Relaxed structures from a DFT study of the rock-salt ZrN(001) / fcc Ir(111) junction

They can include metastable forms and reference structures, such as a clean host or a free molecule. Learned potentials proposed many of the starting structures, and made any amorphous part.

The stack (25 Ir, 15 N and 15 Zr atoms), relaxed in r2SCAN under constraints:
55
Lattice="4.6476 0 0 -2.3238 6.8381 0 0 0 34" pbc="T T F"
N 0 0 6.5
Zr 2.324 0 6.5
Zr 0 2.279 6.5
N 2.324 2.279 6.5
N 0 4.559 6.5
Zr 2.324 4.559 6.5
Zr 0 0 8.79
N 2.324 0 8.79
N 0 2.279 8.79
Zr 2.324 2.279 8.79
Zr 0 4.559 8.79
N 2.324 4.559 8.79
Zr 2.323 0 11.04
Zr 0.001 2.279 11.041
Zr 2.324 4.558 11.04
N 0 0 11.128
N 2.323 2.279 11.127
N 0 4.559 11.128
N 2.324 0 13.37
N -0.001 2.279 13.372
N 2.324 4.559 13.37
Zr 2.33 2.279 13.477
Zr -0.003 4.56 13.477
Zr 2.32 6.837 13.477
N 0.005 0.001 15.546
N 2.317 2.279 15.543
N 0.004 4.558 15.546
Zr 0.061 2.28 16.111
Zr 2.296 4.563 16.124
Zr -0.035 6.833 16.122
Ir 1.178 0.963 18.541
Ir 3.498 2.312 18.522
Ir 1.178 3.648 18.541
Ir -1.159 5.068 18.524
Ir 1.165 6.385 18.521
Ir 4.256 0.94 20.763
Ir 1.931 2.307 20.78
Ir -0.392 3.675 20.764
Ir 1.947 5.039 20.772
Ir -0.376 6.414 20.771
Ir 2.707 0.941 22.995
Ir 0.383 2.308 22.999
Ir 2.707 3.676 22.995
Ir 0.384 5.041 22.986
Ir -1.939 6.414 22.985
Ir 1.151 0.94 25.194
Ir 3.475 2.308 25.194
Ir 1.151 3.675 25.194
Ir -1.173 5.043 25.194
Ir 1.151 6.411 25.194
Ir 4.242 0.94 27.418
Ir 1.918 2.308 27.418
Ir -0.405 3.675 27.418
Ir 1.918 5.043 27.418
Ir -0.405 6.411 27.418

The stack (25 Ir, 15 N and 15 Zr atoms), relaxed in r2SCAN under constraints:
55
Lattice="4.6476 0 0 -2.3238 6.8381 0 0 0 34" pbc="T T F"
N 0 0 6.5
Zr 2.324 0 6.5
Zr 0 2.279 6.5
N 2.324 2.279 6.5
N 0 4.559 6.5
Zr 2.324 4.559 6.5
Zr 0 0 8.79
N 2.324 0 8.79
N 0 2.279 8.79
Zr 2.324 2.279 8.79
Zr 0 4.559 8.79
N 2.324 4.559 8.79
Zr 2.323 0 11.04
Zr 0 2.28 11.04
Zr 2.324 4.559 11.041
N 0 0 11.129
N 2.324 2.28 11.129
N -0.001 4.559 11.127
N 2.325 0 13.368
N 0.001 2.279 13.368
N 2.322 4.559 13.369
Zr 4.644 0.001 13.479
Zr 2.32 2.278 13.479
Zr 0.006 4.559 13.479
N 2.33 2.282 15.548
N -0.006 4.559 15.544
N -2.317 6.836 15.548
Zr 2.294 0.005 16.132
Zr -0.028 2.275 16.132
Zr 2.384 4.559 16.118
Ir 3.5 0.474 18.517
Ir 1.176 1.788 18.519
Ir 3.513 3.209 18.543
Ir 1.184 4.549 18.52
Ir -1.136 5.892 18.542
Ir 1.961 0.445 20.782
Ir -0.364 1.817 20.782
Ir 1.938 3.183 20.777
Ir -0.388 4.55 20.799
Ir 1.938 5.918 20.776
Ir 3.507 0.446 23.003
Ir 1.183 1.815 23.003
Ir 3.504 3.181 23.005
Ir 1.178 4.55 23.012
Ir -1.143 5.918 23.004
Ir 0.412 0.447 25.205
Ir 2.736 1.815 25.205
Ir 0.412 3.183 25.205
Ir 2.736 4.55 25.205
Ir 0.412 5.918 25.205
Ir 1.969 0.447 27.429
Ir -0.355 1.815 27.429
Ir 1.969 3.183 27.429
Ir -0.355 4.55 27.429
Ir 1.969 5.918 27.429

The stack (25 Ir, 15 N and 15 Zr atoms), relaxed in r2SCAN under constraints:
55
Lattice="4.6476 0 0 -2.3238 6.8381 0 0 0 34" pbc="T T F"
N 0 0 6.5
Zr 2.324 0 6.5
Zr 0 2.279 6.5
N 2.324 2.279 6.5
N 0 4.559 6.5
Zr 2.324 4.559 6.5
Zr 0 0 8.79
N 2.324 0 8.79
N 0 2.279 8.79
Zr 2.324 2.279 8.79
Zr 0 4.559 8.79
N 2.324 4.559 8.79
Zr 2.323 0 11.04
Zr 0 2.28 11.04
Zr 2.324 4.559 11.04
N 0 0 11.128
N 2.324 2.28 11.129
N -0.001 4.559 11.128
N 2.325 0.001 13.373
N 0 2.279 13.364
N 2.322 4.559 13.367
Zr 4.641 0.001 13.477
Zr 2.324 2.28 13.48
Zr 0.005 4.558 13.48
N 0.012 0 15.545
N 2.326 2.284 15.549
N -0.005 4.556 15.546
Zr 2.271 0.004 16.118
Zr 0.004 2.277 16.14
Zr 2.372 4.558 16.126
Ir 3.502 0.21 18.5
Ir 1.184 1.541 18.53
Ir 3.514 2.97 18.541
Ir 1.187 4.263 18.526
Ir -1.132 5.657 18.539
Ir 1.971 0.192 20.779
Ir -0.366 1.562 20.78
Ir 1.94 2.927 20.784
Ir -0.384 4.299 20.796
Ir 1.948 5.664 20.774
Ir 3.513 0.193 23.005
Ir 1.187 1.561 23
Ir 3.508 2.928 23.007
Ir 1.183 4.297 23.011
Ir -1.138 5.665 23.001
Ir 0.417 0.194 25.204
Ir 2.741 1.562 25.204
Ir 0.417 2.929 25.204
Ir 2.741 4.297 25.204
Ir 0.417 5.665 25.204
Ir 1.974 0.194 27.428
Ir -0.35 1.562 27.428
Ir 1.974 2.929 27.428
Ir -0.35 4.297 27.428
Ir 1.974 5.665 27.428

One of the parted halves (15 N and 15 Zr atoms), relaxed in r2SCAN with the first 12 atoms held:
30
Lattice="4.6476 0 0 -2.3238 6.8381 0 0 0 34" pbc="T T F"
N 0 0 6.5
Zr 2.324 0 6.5
Zr 0 2.279 6.5
N 2.324 2.279 6.5
N 0 4.559 6.5
Zr 2.324 4.559 6.5
Zr 0 0 8.79
N 2.324 0 8.79
N 0 2.279 8.79
Zr 2.324 2.279 8.79
Zr 0 4.559 8.79
N 2.324 4.559 8.79
N 0 0 11.065
Zr 2.324 0 11.1
Zr 0 2.279 11.1
N 2.324 2.279 11.065
N 0 4.559 11.065
Zr 2.324 4.559 11.1
Zr 0 0 13.358
N 2.324 0.001 13.374
N 0 2.279 13.374
Zr 2.324 2.28 13.357
Zr 0 4.559 13.358
N 2.324 4.559 13.374
Zr 2.324 0 15.536
Zr 0 2.28 15.536
Zr 2.324 4.559 15.536
N 0 0 15.708
N 2.324 2.279 15.708
N 0 4.559 15.708

One of the parted halves (25 Ir atoms), relaxed in r2SCAN with the first 10 atoms held:
25
Lattice="4.6476 0 0 -2.3238 6.8381 0 0 0 34" pbc="T T F"
Ir 1.151 0.94 25.194
Ir 3.475 2.308 25.194
Ir 1.151 3.675 25.194
Ir -1.173 5.043 25.194
Ir 1.151 6.411 25.194
Ir 4.242 0.94 27.418
Ir 1.918 2.308 27.418
Ir -0.405 3.675 27.418
Ir 1.918 5.043 27.418
Ir -0.405 6.411 27.418
Ir 1.178 0.944 18.584
Ir 3.502 2.313 18.584
Ir 1.177 3.68 18.584
Ir -1.145 5.047 18.584
Ir 1.177 6.416 18.583
Ir 4.267 0.944 20.76
Ir 1.943 2.311 20.761
Ir -0.381 3.679 20.76
Ir 1.943 5.046 20.76
Ir -0.381 6.414 20.761
Ir 2.71 0.942 22.982
Ir 0.386 2.31 22.982
Ir 2.71 3.677 22.982
Ir 0.386 5.045 22.982
Ir -1.938 6.412 22.981
